Relaxed point defects in ZnAlAsS (Pmn21)

Each is one defect in a periodic cell, named by the atoms that it adds and removes. Nearby atoms may have rearranged, and its site needn't be the most stable one. Unless it was free, the lattice is the bulk crystal's, which may come from another functional.

Al in place of one S atom (Al13As12S11Zn12, charge -1), relaxed in r2SCAN+rVV10:
48
Lattice="0 7.7719 -5.5071 0 7.7719 5.5071 11.7666 0 0" pbc="T T T"
Zn 11.723 8.183 -4.859
S 5.886 8.735 -4.092
S 2.05 8.72 -3.919
S 9.696 8.777 -3.879
Al 5.872 10.702 -2.882
Al 1.958 10.728 -2.799
Al 9.811 10.79 -2.773
Zn 5.884 6.812 -2.714
Zn 2.009 6.75 -2.605
Zn 9.763 6.763 -2.618
As 3.922 2.825 -1.473
As 7.879 2.858 -1.485
As 7.798 10.761 -1.455
As 0.005 2.526 -1.439
As 3.949 10.713 -1.438
As 0.015 10.935 -1.374
S 0.004 6.793 -1.306
S 3.974 6.844 -1.318
S 7.798 6.849 -1.325
Al 3.939 4.859 -0.154
Al 0 4.753 -0.103
Al 7.834 4.874 -0.14
Al 7.866 12.74 -0.065
Al 0.102 13.179 -0.053
Zn 7.874 1.001 0.049
Zn 3.949 8.806 0.002
Zn 7.758 8.837 -0.048
Zn 0.022 8.881 -0.03
Al 3.96 12.692 -0.045
Zn 3.909 0.958 0.05
As 1.999 4.877 1.242
S 9.72 8.786 1.191
As 5.878 4.915 1.262
As 9.776 4.938 1.258
S 2.005 8.691 1.29
As 9.864 12.724 1.324
S 5.874 8.701 1.393
As 1.995 12.673 1.383
As 5.919 12.677 1.354
Al 1.952 10.559 2.613
Al 9.842 10.606 2.577
Zn 9.729 6.904 2.719
Al 5.897 10.622 2.65
Zn 5.87 6.771 2.799
Zn 1.937 6.692 2.859
Al 11.702 7.554 3.846
S 3.976 6.815 4.175
S 7.773 6.872 4.157

Al in place of one S atom (Al13As12S11Zn12, charge -3), loosely relaxed in r2SCAN+rVV10:
48
Lattice="0 7.7719 -5.5071 0 7.7719 5.5071 11.7666 0 0" pbc="T T T"
Zn 0.008 8.288 -5.009
S 5.883 8.746 -4.075
S 2.084 8.743 -3.92
S 9.693 8.754 -3.929
Al 5.883 10.712 -2.862
Al 1.929 10.734 -2.812
Al 9.84 10.742 -2.812
Zn 1.984 6.731 -2.67
Zn 9.786 6.74 -2.678
Zn 5.884 6.809 -2.695
As 3.901 2.847 -1.48
As 7.859 2.859 -1.476
As 3.941 10.756 -1.456
As 7.827 10.762 -1.457
As 11.755 2.708 -1.359
As 0.002 10.79 -1.375
S 3.957 6.848 -1.324
S 7.815 6.862 -1.326
S 11.765 6.914 -1.34
Al 0.016 13.177 -0.368
Al 11.755 4.886 -0.216
Al 3.914 4.869 -0.135
Al 7.851 4.882 -0.138
Zn 3.905 8.849 -0.009
Zn 11.765 8.847 0.031
Zn 7.864 8.858 -0.003
Al 3.909 12.7 -0.006
Al 7.865 12.719 -0.019
Zn 3.888 0.99 0.053
Zn 7.879 1.004 0.059
As 1.964 4.896 1.23
As 9.793 4.91 1.239
As 5.883 4.918 1.258
S 2.028 8.73 1.308
S 9.74 8.742 1.316
As 1.888 12.669 1.31
As 9.886 12.685 1.293
S 5.884 8.71 1.37
As 5.891 12.667 1.372
Al 1.893 10.606 2.621
Al 9.863 10.629 2.618
Al 5.882 10.61 2.664
Zn 5.884 6.78 2.791
Zn 1.941 6.535 3.009
Zn 9.839 6.568 3
Al 0.015 7.565 3.806
S 4.016 6.823 4.206
S 7.755 6.852 4.2

Al in place of one S atom (Al13As12S11Zn12, charge +4, atomic moments summing to 0.4 μB), relaxed in r2SCAN+rVV10:
48
Lattice="0 7.7719 -5.5071 0 7.7719 5.5071 11.7666 0 0" pbc="T T T"
S 1.978 8.693 -4.06
S 9.789 8.685 -4.06
S 5.883 8.737 -4.044
Al 2.079 10.561 -2.771
Al 9.682 10.553 -2.771
Al 5.881 10.671 -2.829
Zn 5.885 6.848 -2.651
Zn 1.984 6.819 -2.623
Zn 9.784 6.813 -2.62
As 0.001 2.856 -1.464
As 3.93 2.92 -1.356
As 7.836 2.918 -1.356
As 11.763 10.596 -1.434
As 3.971 10.693 -1.367
As 7.791 10.688 -1.366
S 0.002 6.893 -1.314
S 3.919 6.907 -1.283
S 7.849 6.903 -1.282
Al 0.003 4.915 -0.204
Al 4.052 4.971 -0.112
Al 7.714 4.969 -0.112
Al 3.969 12.707 -0.048
Al 7.799 12.703 -0.048
Zn 3.96 1.045 0.116
Zn 7.806 1.042 0.116
Zn 3.99 8.806 0.093
Zn 7.778 8.803 0.095
Zn 0.005 8.643 0.205
Al 11.765 12.461 0.197
Zn -0.001 1.367 0.357
As 1.939 4.865 1.342
As 9.828 4.852 1.337
As 5.883 4.981 1.427
S 1.982 8.774 1.428
S 9.791 8.765 1.429
As 2.021 12.737 1.372
As 5.883 12.736 1.392
As 9.744 12.73 1.376
S 5.885 8.761 1.495
Zn 2.402 6.879 2.621
Zn 9.377 6.866 2.623
Al 2.016 10.699 2.716
Al 5.883 10.715 2.708
Al 9.752 10.69 2.717
Al 11.762 5.079 2.903
Zn 5.887 6.886 2.883
S 3.962 6.897 4.253
S 7.812 6.893 4.251

Al in place of one S atom (Al13As12S11Zn12, charge -2, atomic moments summing to 0.4 μB), loosely relaxed in r2SCAN+rVV10:
48
Lattice="0 7.7719 -5.5071 0 7.7719 5.5071 11.7666 0 0" pbc="T T T"
Zn 11.752 8.21 -4.917
S 5.886 8.741 -4.081
S 2.072 8.735 -3.915
S 9.694 8.774 -3.905
Al 5.878 10.71 -2.873
Al 1.946 10.735 -2.803
Al 9.826 10.774 -2.791
Zn 5.884 6.809 -2.704
Zn 1.998 6.743 -2.634
Zn 9.772 6.764 -2.649
As 3.911 2.836 -1.479
As 7.867 2.859 -1.479
As 7.812 10.765 -1.456
As 11.761 2.6 -1.383
As 3.948 10.734 -1.444
As 0.009 10.85 -1.372
S 0 6.844 -1.325
S 3.966 6.842 -1.32
S 7.806 6.853 -1.325
Al 11.759 4.799 -0.173
Al 0.058 13.128 -0.164
Al 3.924 4.86 -0.141
Al 7.844 4.876 -0.135
Zn 0.011 8.845 -0.02
Zn 3.936 8.821 -0.005
Zn 7.806 8.845 -0.033
Al 3.934 12.7 -0.03
Al 7.867 12.735 -0.047
Zn 3.901 0.976 0.053
Zn 7.876 1.003 0.055
As 1.977 4.891 1.236
As 5.879 4.919 1.261
As 9.787 4.935 1.251
S 2.018 8.712 1.293
S 9.727 8.77 1.251
As 9.862 12.702 1.323
S 5.883 8.709 1.379
As 1.951 12.665 1.357
As 5.905 12.676 1.358
Al 1.911 10.577 2.63
Al 9.859 10.618 2.614
Al 5.89 10.621 2.655
Zn 5.876 6.779 2.797
Zn 9.754 6.83 2.789
Zn 1.965 6.691 2.873
Al 11.74 7.466 3.872
S 3.997 6.825 4.188
S 7.763 6.867 4.174

Al in place of one Zn atom (Al25As24S24Zn23, charge +1), relaxed in r2SCAN+rVV10:
96
Lattice="0 7.7719 -11.0142 0 -7.7719 -11.0142 -11.7666 7.7719 0" pbc="T T T"
S -1.898 0.934 -20.62
Al -5.879 2.874 -19.342
Al -1.949 2.909 -19.333
Zn -9.822 6.754 -19.182
As -7.843 2.871 -17.938
As -3.913 2.863 -17.941
As -0.001 2.878 -17.926
S 0 -0.924 -17.823
S -7.861 6.842 -17.838
Al 0 -2.879 -16.585
Al -7.851 4.893 -16.591
Al -3.917 4.898 -16.595
Zn -3.917 0.983 -16.438
Zn -0.001 0.994 -16.429
Zn -7.851 8.755 -16.437
As -1.955 -2.876 -15.172
As -9.811 4.894 -15.171
As -5.883 4.897 -15.193
As -1.959 4.898 -15.174
S -5.881 0.928 -15.081
S -1.959 0.933 -15.075
S -9.809 8.703 -15.075
S -5.885 8.7 -15.083
Al -9.786 2.866 -13.844
Al -5.88 2.875 -13.847
Al -1.966 2.874 -13.831
Al -9.802 10.644 -13.831
Zn -5.878 -0.992 -13.696
Zn -1.966 -0.983 -13.686
Zn -9.803 6.786 -13.684
Zn -5.891 6.781 -13.697
Zn -2.006 6.795 -13.708
As -0.002 -4.896 -12.42
As -7.841 2.882 -12.431
As -3.928 2.872 -12.43
As -0.001 2.877 -12.432
As -7.839 10.644 -12.43
S -7.84 -0.936 -12.324
S -3.927 -0.933 -12.326
S -0.001 -0.929 -12.328
S -7.842 6.841 -12.325
S -3.928 6.836 -12.324
Al -3.929 -2.869 -11.081
Al -0.001 -2.845 -11.059
Al -7.838 4.904 -11.082
Al -3.932 4.889 -11.083
Al 0.001 4.87 -11.055
Al -7.837 12.661 -11.083
Zn -7.812 0.986 -10.972
Zn -3.948 8.759 -10.969
Al 0.001 -6.807 -10.939
Zn -3.934 0.985 -10.936
Zn 0 0.992 -10.928
Zn -7.831 8.759 -10.933
As -5.884 -2.877 -9.672
As -1.967 -2.861 -9.676
As -9.801 4.911 -9.677
As -5.885 4.895 -9.671
As -1.968 4.893 -9.678
As -9.798 12.666 -9.676
S -9.866 0.937 -9.608
S -5.901 0.926 -9.568
S -1.97 0.934 -9.579
S -9.797 8.705 -9.578
S -5.864 8.699 -9.567
Al -9.819 2.909 -8.319
Al -5.889 2.873 -8.328
Al -1.964 2.868 -8.327
Al -9.804 10.639 -8.326
Zn -5.889 -0.995 -8.177
Zn -1.962 -0.972 -8.177
Zn -1.945 6.748 -8.164
Zn -9.806 6.798 -8.176
Zn -5.877 6.777 -8.176
As -7.855 2.863 -6.926
As -3.925 2.873 -6.926
As -0.001 2.879 -6.924
S -3.924 -0.932 -6.822
S -0.001 -0.931 -6.816
S -7.843 6.84 -6.821
S -3.905 6.84 -6.822
Al -0.001 -2.865 -5.567
Al -7.85 4.898 -5.58
Al -3.917 4.892 -5.575
Zn -3.932 0.986 -5.436
Zn 0 0.991 -5.437
Zn -7.835 8.757 -5.431
As -9.809 4.896 -4.162
As -5.885 4.895 -4.178
S -1.961 0.932 -4.07
S -9.807 8.704 -4.069
Al -5.887 2.873 -2.832
Al -1.983 2.867 -2.832
Zn -9.762 6.791 -2.694
As -3.925 2.882 -1.416
S -11.765 6.876 -1.282

S in place of one As atom (Al24As23S25Zn24, charge +1), relaxed in r2SCAN+rVV10:
96
Lattice="0 7.7719 -11.0142 0 -7.7719 -11.0142 -11.7666 7.7719 0" pbc="T T T"
S -1.919 0.952 -20.556
Al -5.857 2.876 -19.359
Al -1.953 2.892 -19.344
Zn -9.787 6.776 -19.198
S 0 -0.905 -17.853
As -7.815 2.874 -17.941
As -3.887 2.875 -17.926
S -7.837 6.845 -17.835
Al 0.001 -2.874 -16.595
Al -7.837 4.897 -16.595
Al -3.935 4.911 -16.596
Zn 0 0.94 -16.425
Zn -3.939 0.975 -16.446
Zn -7.827 8.751 -16.442
As -1.962 -2.872 -15.199
As -9.804 4.903 -15.197
As -5.882 4.896 -15.179
As -1.957 4.873 -15.21
S -5.876 0.927 -15.071
S -1.948 0.956 -15.108
S -9.818 8.728 -15.106
S -5.888 8.7 -15.072
Al -9.807 2.877 -13.852
Al -5.885 2.873 -13.833
Al -1.961 2.878 -13.82
Al -9.806 10.65 -13.82
Zn -5.881 -0.995 -13.68
Zn -1.95 -0.989 -13.707
Zn -9.816 6.788 -13.703
Zn -5.881 6.78 -13.679
Zn -1.944 6.785 -13.716
As -0.001 -4.894 -12.447
As -7.855 2.873 -12.435
As -3.925 2.872 -12.428
As 0 2.874 -12.423
As -7.842 10.642 -12.426
S -7.864 -0.933 -12.337
S -3.904 -0.935 -12.328
S -0.001 -0.919 -12.331
S -7.86 6.84 -12.326
S -3.899 6.842 -12.336
S 0 6.834 -12.335
Al -3.912 -2.882 -11.084
Al 0 -2.871 -11.11
Al -7.856 4.89 -11.085
Al -3.923 4.9 -11.088
Al 0 4.899 -11.079
Al -7.844 12.67 -11.087
Zn -11.765 0.988 -10.968
Zn -7.867 0.989 -10.942
Zn -3.929 0.984 -10.938
Zn -0.001 0.991 -10.925
Zn -7.837 8.757 -10.93
Zn -3.898 8.762 -10.936
As -5.875 -2.872 -9.686
As -1.935 -2.872 -9.664
As -9.832 4.899 -9.664
As -5.893 4.901 -9.688
As -1.965 4.898 -9.679
As -9.802 12.67 -9.677
S -5.902 0.931 -9.585
S -1.967 0.937 -9.57
S -9.801 8.709 -9.569
S -5.864 8.704 -9.58
S -9.844 0.953 -9.543
Al -9.813 2.892 -8.33
Al -5.912 2.875 -8.349
Al -1.976 2.879 -8.325
Al -9.791 10.651 -8.324
Zn -5.885 -0.984 -8.194
Zn -1.979 -0.97 -8.184
Zn -9.786 6.8 -8.184
Zn -5.885 6.787 -8.194
Zn -1.98 6.774 -8.185
S 0 -4.872 -6.939
As -7.879 2.876 -6.912
As -3.953 2.874 -6.931
As 0 2.873 -6.933
S 0.001 -0.959 -6.838
S -3.93 -0.924 -6.823
S -7.838 6.849 -6.821
S -3.931 6.841 -6.823
Al 0 -2.866 -5.576
Al -7.832 4.911 -5.582
Al -3.93 4.895 -5.583
Zn -3.934 0.994 -5.431
Zn 0 0.983 -5.437
Zn -7.832 8.766 -5.424
As -9.809 4.875 -4.195
As -5.884 4.893 -4.166
S -1.963 0.932 -4.083
S -9.804 8.704 -4.081
Al -5.881 2.872 -2.817
Al -1.962 2.876 -2.838
Zn -9.821 6.784 -2.699
As -3.911 2.872 -1.418

As in place of one S atom (Al24As25S23Zn24, charge -1), relaxed in r2SCAN+rVV10:
96
Lattice="0 7.7719 -11.0142 0 -7.7719 -11.0142 -11.7666 7.7719 0" pbc="T T T"
S -1.962 0.937 -20.588
Al -5.883 2.875 -19.333
Al -1.954 2.89 -19.344
Zn -9.82 6.783 -19.198
As -7.849 2.868 -17.933
As -3.919 2.879 -17.933
As 0 2.853 -17.931
S -0.002 -0.928 -17.828
S -7.868 6.839 -17.829
Al 0 -2.871 -16.598
Al -7.853 4.893 -16.589
Al -3.914 4.91 -16.59
Zn -3.913 0.99 -16.444
Zn 0 0.985 -16.444
Zn -7.851 8.761 -16.441
As -1.958 -2.877 -15.178
As -9.809 4.897 -15.176
As -5.886 4.894 -15.191
As -1.972 4.869 -15.162
S -5.877 0.927 -15.085
S -1.958 0.927 -15.069
S -9.809 8.698 -15.068
S -5.888 8.698 -15.083
Al -9.798 2.881 -13.816
Al -5.882 2.873 -13.847
Al -1.972 2.869 -13.819
Al -9.794 10.64 -13.819
Zn -5.886 -0.994 -13.693
Zn -1.964 -0.993 -13.683
Zn -9.807 6.78 -13.678
Zn -5.882 6.777 -13.691
Zn -1.961 6.781 -13.706
As -0.001 -4.89 -12.419
As -7.828 2.873 -12.428
As -3.938 2.871 -12.426
As 0.001 2.87 -12.426
As -7.828 10.642 -12.425
S -7.843 -0.934 -12.323
S -3.932 -0.937 -12.322
S -0.003 -0.927 -12.317
S -7.835 6.838 -12.32
S -3.923 6.838 -12.323
S -0.002 6.841 -12.326
Al -3.928 -2.886 -11.081
Al -0.001 -2.871 -11.062
Al -7.837 4.886 -11.082
Al -3.92 4.893 -11.081
Al 0.001 4.896 -11.086
Al -7.847 12.665 -11.081
Zn 0.001 -6.782 -10.935
Zn -7.845 0.987 -10.933
Zn -3.94 0.99 -10.938
Zn -0.001 0.993 -10.917
Zn -7.826 8.763 -10.931
Zn -3.92 8.761 -10.936
As -5.891 -2.877 -9.672
As -1.981 -2.867 -9.685
As -9.785 4.901 -9.687
As -5.876 4.897 -9.671
As -1.958 4.892 -9.677
As -9.807 12.665 -9.675
S -9.804 0.934 -9.571
S -5.892 0.929 -9.561
S -1.991 0.952 -9.603
S -9.777 8.72 -9.599
S -5.871 8.7 -9.56
Al -9.812 2.888 -8.329
Al -5.883 2.875 -8.319
Al -1.951 2.864 -8.326
Al -9.816 10.635 -8.326
Zn -5.904 -0.994 -8.173
Zn -1.947 -0.969 -8.171
Zn -9.821 6.794 -8.17
Zn -5.863 6.778 -8.169
Zn -1.946 6.784 -8.192
As -7.847 2.878 -6.918
As -3.917 2.867 -6.92
As 0 2.894 -6.909
S -3.964 -0.932 -6.825
As -0.001 -0.89 -6.828
S -7.802 6.84 -6.822
S -3.896 6.839 -6.816
Al 0 -2.886 -5.562
Al -7.853 4.909 -5.574
Al -3.914 4.892 -5.576
Zn -3.912 0.973 -5.427
Zn 0 0.986 -5.407
Zn -7.855 8.746 -5.425
As -5.879 4.894 -4.178
As -9.796 4.871 -4.145
S -1.982 0.956 -4.031
S -9.788 8.729 -4.032
Al -5.885 2.873 -2.833
Al -1.969 2.88 -2.803
Zn -9.807 6.783 -2.686
As -3.939 2.875 -1.416

Zn in place of one Al atom (Al23As24S24Zn25, charge -1), relaxed in r2SCAN+rVV10:
96
Lattice="0 7.7719 -11.0142 0 -7.7719 -11.0142 -11.7666 7.7719 0" pbc="T T T"
S -1.962 0.936 -20.583
Al -1.972 2.904 -19.357
Al -5.887 2.88 -19.348
Zn -9.808 6.791 -19.194
As -7.845 2.875 -17.938
As -3.931 2.87 -17.937
As -0.001 2.875 -17.949
S -0.001 -0.932 -17.829
S -7.846 6.84 -17.827
Al -0.001 -2.875 -16.578
Al -7.849 4.894 -16.585
Al -3.927 4.895 -16.596
Zn -3.932 0.991 -16.446
Zn 0 1 -16.447
Zn -7.835 8.764 -16.44
As -1.965 -2.876 -15.177
As -9.803 4.895 -15.178
As -5.882 4.893 -15.182
As -1.962 4.897 -15.192
S -5.881 0.929 -15.069
S -1.972 0.941 -15.094
S -9.798 8.711 -15.092
S -5.883 8.702 -15.069
Al -9.828 2.863 -13.828
Al -5.888 2.875 -13.828
Al -1.962 2.877 -13.843
Al -9.806 10.648 -13.844
Zn -5.879 -0.996 -13.681
Zn -1.926 -0.977 -13.682
Zn -9.838 6.791 -13.679
Zn -5.886 6.777 -13.683
Zn -1.957 6.787 -13.7
As -0.002 -4.905 -12.439
S 0.001 -0.888 -12.36
As -7.849 2.88 -12.431
As -3.92 2.874 -12.429
As -0.001 2.884 -12.438
As -7.849 10.646 -12.43
S -7.851 -0.932 -12.326
S -3.923 -0.935 -12.328
S -7.841 6.837 -12.327
S -3.914 6.84 -12.328
S -0.001 6.832 -12.329
Al -3.908 -2.873 -11.059
Zn -11.765 4.884 -11.1
Al -7.859 4.898 -11.06
Al -3.909 4.898 -11.084
Al -0.001 4.896 -11.09
Al -7.859 12.668 -11.083
Zn -11.765 1.002 -10.956
Zn -0.002 0.97 -10.968
Zn -7.849 0.995 -10.936
Zn -3.916 0.98 -10.936
Zn -7.852 8.753 -10.935
Zn -3.917 8.769 -10.939
As -5.9 -2.875 -9.685
As -1.955 -2.875 -9.686
As -9.811 4.897 -9.682
As -5.869 4.898 -9.686
As -1.953 4.899 -9.672
As -9.815 12.67 -9.671
S -9.805 0.934 -9.566
S -5.883 0.932 -9.571
S -1.96 0.933 -9.569
S -9.81 8.705 -9.571
S -5.883 8.704 -9.573
Al -9.795 2.903 -8.342
Al -5.882 2.881 -8.334
Al -1.959 2.871 -8.331
Al -9.808 10.641 -8.33
Zn -5.892 -0.994 -8.185
Zn -1.979 -1.017 -8.192
Zn -9.794 6.755 -8.19
Zn -5.879 6.778 -8.185
Zn -1.959 6.794 -8.185
As -7.836 2.869 -6.921
As -3.924 2.878 -6.926
As 0 2.879 -6.92
S -3.944 -0.927 -6.811
S -0.002 -0.928 -6.821
S -7.825 6.846 -6.808
S -3.921 6.838 -6.817
Al -0.001 -2.876 -5.59
Al -7.841 4.895 -5.58
Al -3.918 4.895 -5.57
Zn -3.935 0.991 -5.432
Zn 0 0.983 -5.431
Zn -7.833 8.762 -5.425
As -9.806 4.898 -4.177
As -5.886 4.894 -4.168
S -1.976 0.927 -4.084
S -9.794 8.698 -4.081
Al -5.88 2.876 -2.813
Al -1.941 2.862 -2.816
Zn -9.811 6.786 -2.681
As -3.918 2.883 -1.417
